Relaxed point defects in Zn2SnO4 (P4122)

Each is one defect in a periodic cell, named by the atoms that it adds and removes. Nearby atoms may have rearranged, and its site needn't be the most stable one. Unless it was free, the lattice is the bulk crystal's, which may come from another functional.

Sn in place of one O atom (O63Sn17Zn32, charge +2), loosely relaxed in r2SCAN+rVV10:
112
Lattice="6.1153 6.1153 -8.5886 6.1153 -6.1153 -8.5886 -6.1153 6.1153 -8.5886" pbc="T T T"
O 6.068 4.551 -23.563
Zn 4.766 6.115 -23.621
O 4.553 3.189 -21.547
Sn 3.096 4.705 -21.465
Zn 6.134 4.747 -21.483
O 4.589 6.072 -21.537
O 7.689 3.205 -21.392
Zn 4.547 7.654 -20.397
Sn 7.516 3.025 -19.352
O 2.962 4.544 -19.4
O 6.19 4.567 -19.388
O 6.154 1.541 -19.256
O 2.902 1.517 -19.235
O 9.035 1.557 -19.249
O 2.916 7.698 -19.234
Zn 4.589 4.558 -18.24
O 1.547 2.919 -17.263
O 7.723 2.937 -17.29
O 7.676 0.049 -17.229
O 1.594 0.077 -17.16
Zn 0.038 1.371 -17.165
Zn 6.104 1.36 -17.161
Sn 9.167 1.411 -17.182
O 1.547 6.164 -17.234
Sn 3.025 7.557 -17.174
O 1.557 9.032 -17.236
O 4.546 0.051 -17.091
O 10.696 0.098 -17.121
Sn 3.085 1.462 -17.126
O 4.556 2.908 -17.147
O 4.543 6.17 -17.032
Zn 1.488 4.55 -16.102
O 6.101 1.507 -15.095
O -0.022 1.567 -15.101
O 9.34 1.569 -15.113
O 3.273 1.657 -15.074
O -0.082 7.654 -15.098
O 3.109 7.753 -15.098
O 9.323 -1.569 -14.952
Zn 4.739 0.029 -15
Sn -1.399 3.029 -14.978
Sn 4.821 3.162 -15.022
Zn -1.394 6.131 -14.98
Zn 4.294 6.166 -14.955
Sn -1.421 9.182 -15.017
O 3.213 -1.554 -14.932
O -0.099 4.574 -14.945
O 3.055 4.576 -14.904
Zn 1.616 1.564 -13.974
Zn 7.684 1.559 -13.97
Zn 1.484 7.666 -13.912
O 4.548 -2.933 -12.951
Sn 3.074 -1.434 -12.869
Zn 6.162 -1.333 -12.926
O 4.571 -0.07 -12.897
O -1.612 3.188 -12.931
Sn 2.978 4.636 -12.854
Zn -0.043 4.765 -12.853
O 4.507 6.033 -12.938
O -1.629 6.063 -12.914
O 7.717 -2.894 -12.798
O 1.586 -0.054 -12.849
O 7.726 -0.032 -12.826
O 1.495 3.18 -12.779
O 4.498 3.214 -12.845
O 7.609 3.226 -12.776
Sn -3.08 4.658 -12.835
O 1.523 6.06 -12.794
Zn 5.938 4.675 -12.59
Zn 4.548 1.543 -11.79
Zn -1.566 7.678 -11.785
O 6.28 -1.552 -10.871
O 2.938 -1.585 -10.772
Zn 1.355 0.026 -10.811
Zn 7.553 0.013 -10.753
O 2.872 4.542 -10.779
O -3.251 4.56 -10.789
O 0.005 4.554 -10.777
O 6.188 -4.558 -10.678
Sn 7.601 -3.076 -10.741
O 0.021 1.546 -10.663
O 2.88 1.582 -10.659
Sn 7.511 3.039 -10.697
Sn 1.373 3.062 -10.724
Zn 1.349 6.106 -10.712
O 6.156 1.533 -10.64
O 6.17 4.575 -10.647
Zn 4.741 -1.52 -9.844
Zn -1.586 4.587 -9.629
Zn 4.495 4.578 -9.61
O 1.604 0.041 -8.691
Zn 6.098 1.337 -8.571
Zn -0.08 1.454 -8.642
Sn 3.054 1.502 -8.613
O 1.513 2.908 -8.648
O 4.419 -3.046 -8.486
O 4.441 -0.023 -8.543
O -1.592 2.914 -8.492
O 4.551 2.916 -8.504
Zn 2.754 -1.604 -8.35
Zn -4.54 4.559 -7.489
Zn 1.554 4.578 -7.497
Sn 0.846 -0.717 -6.629
O -0.095 1.462 -6.473
O 3.185 1.575 -6.535
Sn -1.441 3.069 -6.425
O -0.046 4.529 -6.375
O 3.197 -1.592 -6.348
Zn 1.597 1.677 -5.328
O 1.449 -0.131 -4.373
Zn -1.555 1.557 -3.203
Zn 1.393 -0.01 -2.026

Sn in place of one O atom (O63Sn17Zn32, charge +4), loosely relaxed in r2SCAN+rVV10:
112
Lattice="6.1153 6.1153 -8.5886 6.1153 -6.1153 -8.5886 -6.1153 6.1153 -8.5886" pbc="T T T"
O 6.075 4.564 -23.56
Zn 4.755 6.116 -23.621
O 4.568 3.201 -21.545
Sn 3.105 4.717 -21.466
Zn 6.132 4.742 -21.48
O 4.598 6.084 -21.536
O 7.703 3.215 -21.392
Zn 4.547 7.663 -20.4
Sn 7.513 3.024 -19.365
O 2.976 4.538 -19.398
O 6.205 4.582 -19.352
O 9.025 1.551 -19.26
O 2.914 1.503 -19.234
O 6.136 1.554 -19.247
O 2.921 7.712 -19.236
Zn 4.589 4.58 -18.231
O 1.567 2.913 -17.261
O 7.711 2.937 -17.295
O 7.651 0.055 -17.22
Zn 0.035 1.375 -17.157
Sn 9.156 1.401 -17.194
O 1.55 6.161 -17.223
Zn -0.011 7.46 -17.161
Sn 3.028 7.561 -17.173
O 1.566 9.036 -17.237
O 1.587 0.066 -17.129
O 4.573 0.075 -17.083
O 10.694 0.105 -17.125
Sn 3.076 1.437 -17.146
Zn 6.117 1.411 -17.149
O 4.549 2.956 -17.036
O 4.538 6.17 -17.033
Zn 1.495 4.546 -16.109
Sn 7.001 5.198 -15.214
O -0.059 1.583 -15.111
O 3.179 1.564 -15.072
O 6.066 1.631 -15.052
O 9.31 1.586 -15.126
O -0.067 7.666 -15.103
O 3.14 7.74 -15.093
O 9.329 -1.565 -14.956
Zn 4.762 -0.016 -15.023
Sn -1.442 3.038 -15.007
Sn 4.609 3.014 -14.979
O -0.126 4.572 -14.966
Zn -1.379 6.159 -14.984
Sn -1.406 9.192 -15.017
O 3.24 -1.567 -14.932
O 3.183 4.541 -14.916
Zn 4.382 6.205 -14.949
Zn 1.525 1.542 -13.952
Zn 7.695 1.585 -13.942
Zn 1.503 7.689 -13.926
O 4.569 -2.931 -12.954
O -1.637 3.204 -12.967
Sn 3.085 -1.432 -12.873
Zn 6.175 -1.331 -12.926
O 4.578 -0.054 -12.919
O 4.558 3.243 -12.933
Zn -0.051 4.756 -12.866
O 4.508 6.04 -12.928
O -1.642 6.065 -12.941
O 7.731 -2.883 -12.799
O 1.586 -0.066 -12.846
O 7.729 -0.019 -12.833
O 1.535 3.185 -12.786
O 7.591 3.257 -12.771
Sn -3.088 4.671 -12.835
Sn 2.977 4.677 -12.83
O 1.509 6.063 -12.816
Zn 5.952 4.746 -12.552
Zn 4.545 1.531 -11.773
Zn -1.561 7.685 -11.804
O 6.308 -1.549 -10.883
O 2.933 -1.557 -10.751
Zn 1.344 0.028 -10.837
Zn 7.572 0.02 -10.753
O 0 4.546 -10.792
O 2.887 4.52 -10.778
O -3.269 4.604 -10.798
O 6.217 -4.578 -10.692
Sn 7.618 -3.08 -10.749
O 0.034 1.535 -10.656
Sn 7.517 3.041 -10.693
Sn 1.376 3.062 -10.724
Zn 1.317 6.107 -10.706
O 2.856 1.527 -10.623
O 6.15 1.538 -10.644
O 6.166 4.577 -10.64
Zn 4.783 -1.489 -9.865
Zn -1.579 4.59 -9.623
Zn 4.495 4.573 -9.583
Zn -0.083 1.436 -8.635
Sn 3.052 1.499 -8.572
O 1.515 2.887 -8.648
O 4.412 -3.037 -8.505
Zn 2.814 -1.625 -8.473
O 4.423 -0.031 -8.537
O -1.579 2.917 -8.486
O 4.552 2.907 -8.502
O 1.575 -0.009 -8.385
Zn -4.528 4.541 -7.463
Zn 1.57 4.573 -7.506
O -0.066 1.406 -6.488
O 3.202 1.582 -6.517
O 3.012 -1.568 -6.389
Sn -1.42 3.051 -6.428
O -0.028 4.514 -6.377
Zn 1.589 1.739 -5.377
O 1.424 -0.164 -4.667
Zn -1.548 1.573 -3.189
Zn 1.383 -0.031 -1.946

Sn in place of one O atom (O63Sn17Zn32, charge +3, atomic moments summing to 0.8 μB), loosely relaxed in r2SCAN+rVV10:
112
Lattice="6.1153 6.1153 -8.5886 6.1153 -6.1153 -8.5886 -6.1153 6.1153 -8.5886" pbc="T T T"
O 6.074 4.558 -23.562
Zn 4.765 6.116 -23.624
O 4.565 3.196 -21.545
Sn 3.108 4.719 -21.467
Zn 6.134 4.745 -21.482
O 4.6 6.081 -21.54
O 7.702 3.212 -21.39
Zn 4.547 7.658 -20.397
Sn 7.512 3.016 -19.36
O 2.972 4.537 -19.403
O 6.206 4.575 -19.366
O 6.143 1.544 -19.257
O 9.029 1.551 -19.258
O 2.908 1.509 -19.23
O 2.92 7.709 -19.237
Zn 4.589 4.571 -18.233
O 1.558 2.918 -17.261
O 7.714 2.925 -17.297
O 7.662 0.048 -17.234
Zn 0.036 1.384 -17.159
Zn 6.109 1.389 -17.155
Sn 9.16 1.396 -17.193
O 1.546 6.163 -17.225
Zn -0.01 7.461 -17.159
Sn 3.023 7.559 -17.176
O 1.564 9.04 -17.234
O 1.593 0.081 -17.137
O 4.56 0.061 -17.09
O 10.699 0.103 -17.125
Sn 3.089 1.456 -17.124
O 4.552 2.93 -17.104
O 4.535 6.175 -17.043
Zn 1.489 4.546 -16.101
O 6.091 1.536 -15.073
O -0.048 1.583 -15.107
O 3.232 1.615 -15.067
O 9.321 1.579 -15.126
O -0.069 7.666 -15.098
O 3.131 7.747 -15.096
O 9.329 -1.566 -14.954
Zn 4.753 -0.002 -15.015
Sn -1.435 3.033 -15.002
Sn 4.727 3.077 -14.995
O -0.128 4.571 -14.96
Zn -1.386 6.152 -14.981
Zn 4.342 6.182 -14.96
Sn -1.41 9.19 -15.017
O 3.231 -1.562 -14.93
O 3.114 4.56 -14.91
Zn 1.57 1.55 -13.972
Zn 7.69 1.567 -13.954
Zn 1.503 7.678 -13.916
O -1.64 3.195 -12.958
O 4.558 -2.934 -12.945
Sn 3.085 -1.43 -12.869
Zn 6.172 -1.332 -12.922
O 4.578 -0.066 -12.902
O 4.512 3.224 -12.868
Zn -0.054 4.755 -12.864
O 4.501 6.034 -12.935
O -1.64 6.063 -12.933
O 7.733 -2.882 -12.792
O 1.588 -0.063 -12.849
O 7.733 -0.026 -12.823
O 1.506 3.174 -12.784
O 7.598 3.24 -12.771
Sn -3.089 4.671 -12.832
Sn 2.969 4.655 -12.846
O 1.508 6.058 -12.809
Zn 5.933 4.705 -12.565
Zn 4.547 1.534 -11.78
Zn -1.567 7.68 -11.795
O 6.298 -1.549 -10.874
Zn 1.354 0.029 -10.828
O -0.004 4.542 -10.791
O 2.877 4.527 -10.778
O -3.268 4.588 -10.794
O 6.208 -4.572 -10.689
Sn 7.61 -3.079 -10.739
O 2.932 -1.569 -10.75
Zn 7.567 0.02 -10.749
O 0.029 1.536 -10.657
Sn 7.513 3.038 -10.694
Sn 1.374 3.06 -10.725
Zn 1.327 6.1 -10.714
O 2.862 1.544 -10.64
O 6.153 1.536 -10.639
O 6.169 4.575 -10.641
Zn 4.768 -1.487 -9.851
Zn -1.584 4.589 -9.626
Zn 4.49 4.573 -9.593
Zn -0.083 1.445 -8.637
Sn 3.054 1.506 -8.593
O 1.516 2.903 -8.65
O 4.41 -3.041 -8.501
O 1.602 0.025 -8.509
O 4.436 -0.021 -8.536
O -1.587 2.917 -8.487
O 4.554 2.914 -8.501
Zn 2.787 -1.625 -8.442
Zn -4.527 4.556 -7.473
Zn 1.56 4.578 -7.503
Sn 0.882 -0.81 -6.63
O -0.08 1.445 -6.479
O 3.194 1.583 -6.523
O 3.071 -1.572 -6.374
Sn -1.422 3.061 -6.421
O -0.031 4.521 -6.369
Zn 1.591 1.726 -5.353
O 1.432 -0.153 -4.564
Zn -1.552 1.562 -3.198
Zn 1.388 -0.027 -1.962

Sn in place of one Zn atom (O64Sn17Zn31, charge +2), loosely relaxed in r2SCAN+rVV10:
112
Lattice="6.1153 6.1153 -8.5886 6.1153 -6.1153 -8.5886 -6.1153 6.1153 -8.5886" pbc="T T T"
O 6.043 4.591 -23.586
Zn 4.665 6.095 -23.545
O 4.549 3.207 -21.56
Sn 3.061 4.692 -21.472
Zn 6.121 4.74 -21.472
O 4.555 6.068 -21.512
O 7.692 3.197 -21.395
Zn 4.557 7.668 -20.367
O 2.941 4.543 -19.399
O 6.179 4.555 -19.387
O 6.171 1.557 -19.258
Sn 7.544 3.059 -19.333
O 2.915 1.561 -19.242
O 9.048 1.57 -19.219
O 2.91 7.687 -19.24
Zn 4.59 4.581 -18.246
O 1.516 2.87 -17.264
O 7.69 2.927 -17.256
O 1.573 9.032 -17.259
O 1.536 0.087 -17.207
O 10.696 0.082 -17.15
Sn 3.137 1.427 -17.192
Zn 6.116 1.356 -17.178
Sn 9.103 1.427 -17.161
O 1.562 6.162 -17.24
Zn 0.002 7.482 -17.178
Sn 3.063 7.538 -17.172
O 4.563 0.024 -17.127
O 4.546 2.928 -17.102
O 4.555 6.169 -17.117
Zn 1.558 4.607 -16.073
Zn 7.646 4.581 -16.112
Zn 1.564 10.611 -16.067
O -0.059 1.558 -15.126
O 3.186 1.569 -15.136
O 6.061 1.558 -15.099
O 9.319 1.56 -15.112
O -0.047 7.682 -15.091
O 3.202 7.684 -15.108
O 3.201 -1.568 -14.955
O 6.064 -1.562 -14.968
O 9.318 -1.558 -14.956
Zn 4.753 -0.009 -15.018
Sn -1.479 3.082 -14.983
Sn 4.688 3.058 -15.024
O -0.069 4.53 -14.984
O 3.192 4.536 -14.953
O 6.056 4.555 -14.971
Zn -1.366 6.129 -15.03
Zn 4.745 6.118 -15.031
Sn -1.42 9.174 -15.038
Zn 1.562 7.671 -13.964
Zn 1.604 1.555 -13.918
Zn 7.642 1.559 -13.93
O 4.555 -2.918 -12.959
O -1.58 3.189 -12.95
O 4.543 3.196 -12.961
Sn 3.065 -1.429 -12.887
Zn 6.114 -1.362 -12.889
O 4.555 -0.052 -12.935
Sn 3.056 4.686 -12.886
Zn 6.113 4.741 -12.886
Zn 0.004 4.753 -12.88
O -1.561 6.057 -12.946
O 4.558 6.056 -12.931
O 7.699 -2.926 -12.823
O 1.561 -0.061 -12.838
O 7.68 -0.058 -12.822
O 1.563 3.197 -12.809
O 7.684 3.207 -12.798
O 1.564 6.063 -12.834
Zn 4.515 7.671 -11.851
Zn 4.557 1.554 -11.803
Zn -1.525 7.675 -11.839
Sn 7.597 -3.029 -10.793
O 2.925 -1.579 -10.818
O 6.188 -1.584 -10.786
O 2.918 4.547 -10.816
O -3.198 4.557 -10.813
O 0.056 4.552 -10.801
O 6.193 4.591 -10.772
Zn 1.366 6.107 -10.75
Zn 1.374 0.004 -10.738
Zn 7.486 0.013 -10.739
O 0.055 1.557 -10.679
O 2.917 1.569 -10.66
O 6.167 1.566 -10.677
Sn 1.425 3.052 -10.736
Sn 7.54 3.057 -10.732
O 6.18 -4.557 -10.641
Zn 4.56 -1.506 -9.7
Zn -1.542 4.522 -9.669
Zn 4.556 4.494 -9.705
O 1.564 0.054 -8.651
O 1.574 2.911 -8.673
Sn 6.111 -4.698 -8.588
Zn 0.002 1.368 -8.589
Sn 3.057 1.424 -8.596
O 1.557 6.141 -8.64
O 4.602 -3.24 -8.509
O 4.556 0.047 -8.529
O -1.571 2.911 -8.507
O 4.547 2.917 -8.511
Zn 1.546 4.523 -7.511
O -0.052 1.557 -6.5
O 3.211 1.572 -6.529
O 3.18 -1.573 -6.37
Sn -1.422 3.053 -6.443
Zn 1.563 1.552 -5.404
Sn 3.056 -1.423 -4.298
O 1.564 -0.046 -4.257
Zn 1.457 -0.022 -2.224
